Relaxed structures from a DFT study of Cl on C's site next to interstitial H in SiC (P63mc); 4H polytype

They can include metastable forms, forms that only their symmetry keeps from distorting, and reference structures, such as a clean host or a free molecule. Many lattices were held, and may come from another functional. Learned potentials proposed many of the starting structures, and made any amorphous part.

A supercell with the defect (47 C, 1 Cl, 1 H and 48 Si atoms, charge -1, net moment 1 μB), relaxed in r2SCAN:
97
Lattice="9.2337 5.3311 0 -9.2337 5.3311 0 0 5.3311 10.0772" pbc="T T T"
Si -0.001 0.001 0
Si -4.617 2.668 0.002
Si -3.077 5.337 0
Si 6.154 5.334 0.003
Si -1.539 8.001 0.002
H 1.534 4.442 0.527
C 1.54 2.596 1.895
C -1.539 2.672 1.879
C -6.156 5.323 1.884
C -3.088 5.333 1.894
C 6.165 5.336 1.891
C -0.065 5.366 1.887
C 3.138 5.362 1.886
C -4.616 7.999 1.88
C -1.546 8.006 1.894
C 1.534 7.988 1.87
C 4.62 8.002 1.891
C -0.003 10.657 1.886
Si 1.536 4.443 2.019
Si -0.009 1.768 2.522
Si -4.623 4.442 2.533
Si -1.557 4.447 2.517
Si 4.633 4.442 2.518
Si -6.145 7.095 2.522
Si -3.083 7.111 2.521
Si -0.012 7.12 2.513
Si 3.082 7.117 2.514
Si 6.161 7.114 2.519
Si -1.537 9.779 2.535
Si 1.537 9.761 2.512
C -1.575 4.444 4.419
Cl 1.529 4.449 4.405
C -6.097 7.086 4.389
C -3.084 7.109 4.415
C -0.021 7.133 4.416
C 6.177 7.12 4.401
C 3.073 7.156 4.392
C -4.568 9.745 4.396
C 1.536 9.73 4.391
C -1.526 9.779 4.422
C 4.607 9.767 4.422
C -0.06 12.426 4.385
Si -3.126 5.341 5.045
Si -4.619 7.993 5.042
Si -1.569 8.029 5.04
Si 1.538 7.995 5.042
Si 7.694 7.993 5.044
Si -0.246 5.471 5.132
Si 4.64 7.992 5.054
Si -3.058 10.687 5.058
Si 0.045 10.662 5.076
Si 3.036 10.653 5.073
Si 3.571 5.616 5.244
Si -7.699 7.336 5.276
C -0.02 5.342 6.942
C -4.623 7.999 6.929
C -1.554 7.99 6.921
C 1.539 7.994 6.927
C 4.635 8.013 6.936
C -3.06 10.655 6.943
C 6.154 10.666 6.929
C -1.537 13.328 6.929
C -0.034 10.629 6.957
C 3.112 10.634 6.956
C -6.158 10.666 6.985
C 1.537 13.365 6.98
Si 1.537 11.53 7.484
Si -4.59 11.565 7.544
Si -1.566 6.234 7.571
Si 1.536 6.222 7.562
Si -6.16 8.891 7.568
Si -3.079 8.894 7.564
Si -0.024 8.874 7.558
Si 3.101 8.88 7.562
Si 6.157 8.897 7.565
Si -1.54 11.54 7.569
Si 4.616 11.546 7.564
Si -0.004 14.219 7.564
C 1.535 6.21 9.444
C -0.03 8.862 9.43
C 3.105 8.862 9.432
C 1.539 11.574 9.407
C 4.627 11.561 9.45
C -1.545 6.222 9.458
C -6.15 8.889 9.459
C -3.085 8.892 9.456
C 6.162 8.894 9.458
C -4.607 11.555 9.456
C -1.547 11.564 9.453
C -0.009 14.225 9.453
Si 0.005 10.666 10.045
Si 3.073 10.664 10.046
Si 1.538 13.323 10.05
Si -1.548 8 10.069
Si 1.539 7.994 10.061
Si -6.149 10.665 10.071
Si -4.607 13.324 10.067

A supercell with the defect (47 C, 1 Cl, 1 H and 48 Si atoms, charge -1, net moment 1 μB), relaxed in HSE06:
97
Lattice="9.2337 5.3311 0 -9.2337 5.3311 0 0 5.3311 10.0772" pbc="T T T"
Si -0.001 0.001 0
Si -4.616 2.669 0.002
Si -3.077 5.337 0
Si 6.154 5.334 0.002
Si -1.539 8.002 0.002
H 1.534 4.441 0.522
C 1.54 2.596 1.894
C -1.539 2.672 1.88
C -6.156 5.323 1.884
C -3.088 5.333 1.894
C 6.165 5.336 1.891
C -0.066 5.366 1.886
C 3.138 5.362 1.885
C -4.616 7.999 1.881
C -1.546 8.006 1.894
C 1.534 7.988 1.871
C 4.621 8.002 1.891
C -0.003 10.657 1.886
Si 1.536 4.443 2.013
Si -0.01 1.768 2.523
Si -4.623 4.442 2.533
Si -1.557 4.446 2.517
Si 4.634 4.442 2.518
Si -6.145 7.094 2.522
Si -3.083 7.111 2.521
Si -0.012 7.12 2.513
Si 3.082 7.118 2.514
Si 6.161 7.113 2.519
Si -1.536 9.778 2.534
Si 1.537 9.762 2.513
C -1.576 4.444 4.419
Cl 1.526 4.451 4.405
C -6.097 7.085 4.39
C -3.083 7.109 4.415
C -0.021 7.133 4.415
C 6.175 7.119 4.402
C 3.074 7.157 4.392
C -4.567 9.746 4.397
C 1.536 9.732 4.392
C -1.526 9.778 4.421
C 4.608 9.768 4.421
C -0.061 12.423 4.386
Si -3.125 5.341 5.045
Si -4.619 7.993 5.042
Si -1.569 8.028 5.039
Si 1.538 7.995 5.042
Si 7.693 7.992 5.044
Si -0.245 5.47 5.13
Si 4.64 7.994 5.053
Si -3.056 10.685 5.057
Si 0.043 10.66 5.074
Si 3.039 10.652 5.072
Si 3.572 5.616 5.245
Si -7.699 7.337 5.276
C -0.02 5.342 6.943
C -4.622 8 6.929
C -1.554 7.99 6.921
C 1.538 7.994 6.927
C 4.634 8.012 6.936
C -3.061 10.655 6.942
C 6.155 10.666 6.929
C -1.538 13.328 6.93
C -0.033 10.631 6.957
C 3.111 10.636 6.956
C -6.156 10.666 6.986
C 1.537 13.363 6.982
Si 1.537 11.53 7.489
Si -4.59 11.566 7.548
Si -1.566 6.234 7.572
Si 1.536 6.222 7.561
Si -6.16 8.891 7.569
Si -3.079 8.894 7.563
Si -0.023 8.874 7.558
Si 3.1 8.88 7.562
Si 6.156 8.897 7.565
Si -1.541 11.541 7.568
Si 4.616 11.546 7.563
Si -0.004 14.219 7.564
C 1.535 6.209 9.444
C -0.029 8.863 9.431
C 3.104 8.863 9.433
C 1.539 11.573 9.41
C 4.628 11.562 9.449
C -1.545 6.223 9.458
C -6.149 8.889 9.459
C -3.084 8.892 9.456
C 6.161 8.895 9.457
C -4.607 11.556 9.458
C -1.548 11.565 9.452
C -0.009 14.225 9.454
Si 0.002 10.667 10.043
Si 3.077 10.666 10.045
Si 1.538 13.323 10.05
Si -1.548 8 10.069
Si 1.538 7.991 10.06
Si -6.149 10.665 10.07
Si -4.607 13.325 10.068

A supercell with the defect (47 C, 1 Cl, 1 H and 48 Si atoms, charge -1, net moment 1 μB), relaxed in PBEsol:
97
Lattice="9.2337 5.3311 0 -9.2337 5.3311 0 0 5.3311 10.0772" pbc="T T T"
Si -4.616 2.668 0.001
Si 6.154 5.334 0.001
Si -1.539 8.001 0.002
H 1.534 4.443 0.516
C 1.541 2.595 1.897
C -1.538 2.67 1.877
C -6.155 5.321 1.883
C -3.087 5.332 1.891
C 6.164 5.335 1.889
C -0.067 5.366 1.892
C 3.139 5.362 1.889
C -4.617 7.998 1.88
C -1.547 8.004 1.894
C 1.533 7.991 1.872
C 4.621 8 1.89
C -0.005 10.656 1.886
Si 1.536 4.443 2.035
Si -0.011 1.767 2.519
Si -4.62 4.44 2.529
Si -1.559 4.442 2.518
Si 4.634 4.439 2.52
Si -6.143 7.091 2.52
Si -3.084 7.109 2.52
Si -0.011 7.122 2.515
Si 3.081 7.119 2.516
Si 6.161 7.112 2.518
Si -1.539 9.777 2.531
Si 1.538 9.766 2.513
C -1.577 4.437 4.417
Cl 1.533 4.432 4.41
C -6.101 7.075 4.395
C -3.084 7.106 4.412
C -0.017 7.139 4.414
C 6.179 7.118 4.397
C 3.066 7.159 4.388
C -4.57 9.737 4.395
C 1.537 9.745 4.398
C -1.533 9.777 4.419
C 4.615 9.759 4.419
C -0.057 12.418 4.39
Si -3.12 5.34 5.047
Si -4.616 7.991 5.045
Si -1.572 8.023 5.041
Si 1.538 7.997 5.045
Si 7.69 7.991 5.047
Si -0.264 5.482 5.141
Si 4.641 7.978 5.058
Si 0.02 10.649 5.064
Si 3.062 10.637 5.062
Si -3.069 10.688 5.063
Si -7.699 7.403 5.248
Si 3.592 5.629 5.254
C -0.016 5.339 6.948
C -4.622 7.999 6.93
C -1.552 7.994 6.92
C 1.538 7.994 6.929
C 4.634 8.017 6.938
C -0.02 10.64 6.946
C 3.098 10.644 6.945
C -3.056 10.653 6.946
C 6.153 10.666 6.929
C -1.539 13.329 6.931
C -6.163 10.66 6.988
C 1.536 13.349 6.977
Si 1.537 11.53 7.518
Si -4.591 11.565 7.536
Si -1.566 6.234 7.567
Si 1.536 6.219 7.562
Si -6.159 8.89 7.57
Si -3.077 8.895 7.564
Si -0.021 8.877 7.555
Si 3.098 8.882 7.56
Si 6.154 8.899 7.567
Si -1.539 11.541 7.566
Si 4.615 11.546 7.56
Si -0.006 14.221 7.566
C 1.535 6.21 9.445
C -0.028 8.866 9.43
C 3.104 8.865 9.432
C 1.539 11.575 9.419
C 4.626 11.561 9.447
C -1.545 6.223 9.455
C -6.15 8.889 9.459
C -3.085 8.892 9.455
C 6.163 8.894 9.459
C -4.606 11.556 9.452
C -1.546 11.565 9.451
C -0.008 14.225 9.453
Si -0.002 5.334 10.075
Si -1.549 8 10.066
Si 1.539 7.993 10.061
Si -6.147 10.667 10.067
Si -3.078 10.668 10.074
Si 0 10.666 10.05
Si 3.08 10.664 10.051
Si -4.606 13.323 10.065
Si 1.538 13.329 10.055

A supercell with the defect (47 C, 1 Cl, 1 H and 48 Si atoms, charge -1, net moment 1 μB), relaxed in RPBE:
97
Lattice="9.2337 5.3311 0 -9.2337 5.3311 0 0 5.3311 10.0772" pbc="T T T"
Si -4.617 2.667 0.001
Si 6.154 5.334 0.001
Si -1.538 8.001 0.002
H 1.533 4.443 0.523
C 1.54 2.594 1.898
C -1.538 2.67 1.877
C -6.155 5.321 1.883
C -3.088 5.332 1.891
C 6.164 5.335 1.889
C -0.067 5.367 1.892
C 3.139 5.363 1.889
C -4.617 7.997 1.879
C -1.547 8.005 1.894
C 1.533 7.99 1.871
C 4.621 8 1.89
C -0.005 10.656 1.886
Si 1.536 4.443 2.033
Si -0.011 1.766 2.519
Si -4.621 4.44 2.531
Si -1.559 4.443 2.517
Si 4.634 4.439 2.519
Si -6.143 7.091 2.519
Si -3.084 7.109 2.52
Si -0.011 7.123 2.515
Si 3.081 7.119 2.515
Si 6.161 7.112 2.518
Si -1.54 9.777 2.533
Si 1.538 9.765 2.513
C -1.577 4.437 4.416
Cl 1.534 4.436 4.41
C -6.1 7.078 4.392
C -3.084 7.106 4.412
C -0.017 7.138 4.413
C 6.181 7.119 4.396
C 3.064 7.159 4.386
C -4.57 9.736 4.393
C 1.536 9.743 4.396
C -1.534 9.778 4.42
C 4.613 9.76 4.42
C -0.058 12.42 4.388
Si -3.121 5.339 5.046
Si -4.616 7.991 5.045
Si -1.571 8.023 5.04
Si 1.538 7.997 5.044
Si 7.69 7.991 5.047
Si -0.262 5.481 5.139
Si 4.64 7.977 5.059
Si 3.058 10.639 5.063
Si -3.071 10.69 5.063
Si 0.023 10.651 5.065
Si 3.601 5.634 5.257
Si -7.698 7.391 5.253
C -0.016 5.339 6.947
C -4.622 7.999 6.93
C -1.552 7.993 6.92
C 1.539 7.994 6.928
C 4.634 8.02 6.94
C -0.022 10.639 6.948
C 3.101 10.643 6.947
C -3.054 10.652 6.947
C 6.154 10.666 6.929
C -1.539 13.328 6.931
C -6.165 10.659 6.989
C 1.536 13.352 6.978
Si 1.537 11.531 7.512
Si -4.591 11.565 7.532
Si -1.566 6.234 7.567
Si 1.536 6.219 7.563
Si -6.159 8.89 7.57
Si -3.077 8.894 7.565
Si -0.021 8.876 7.556
Si 3.099 8.882 7.561
Si 6.155 8.899 7.567
Si -1.539 11.541 7.567
Si 4.615 11.546 7.561
Si -0.006 14.22 7.566
C 1.535 6.211 9.446
C -0.029 8.865 9.429
C 3.104 8.864 9.432
C 1.539 11.576 9.415
C 4.626 11.561 9.447
C -1.545 6.223 9.455
C -6.15 8.889 9.459
C -3.086 8.891 9.456
C 6.163 8.894 9.459
C -4.607 11.555 9.45
C -1.545 11.564 9.452
C -0.008 14.225 9.453
Si 0.001 10.666 10.05
Si -0.002 5.334 10.075
Si -1.549 8 10.066
Si 1.538 7.994 10.061
Si -6.147 10.667 10.067
Si -3.079 10.668 10.073
Si 3.078 10.664 10.05
Si -4.606 13.322 10.064
Si 1.538 13.329 10.053
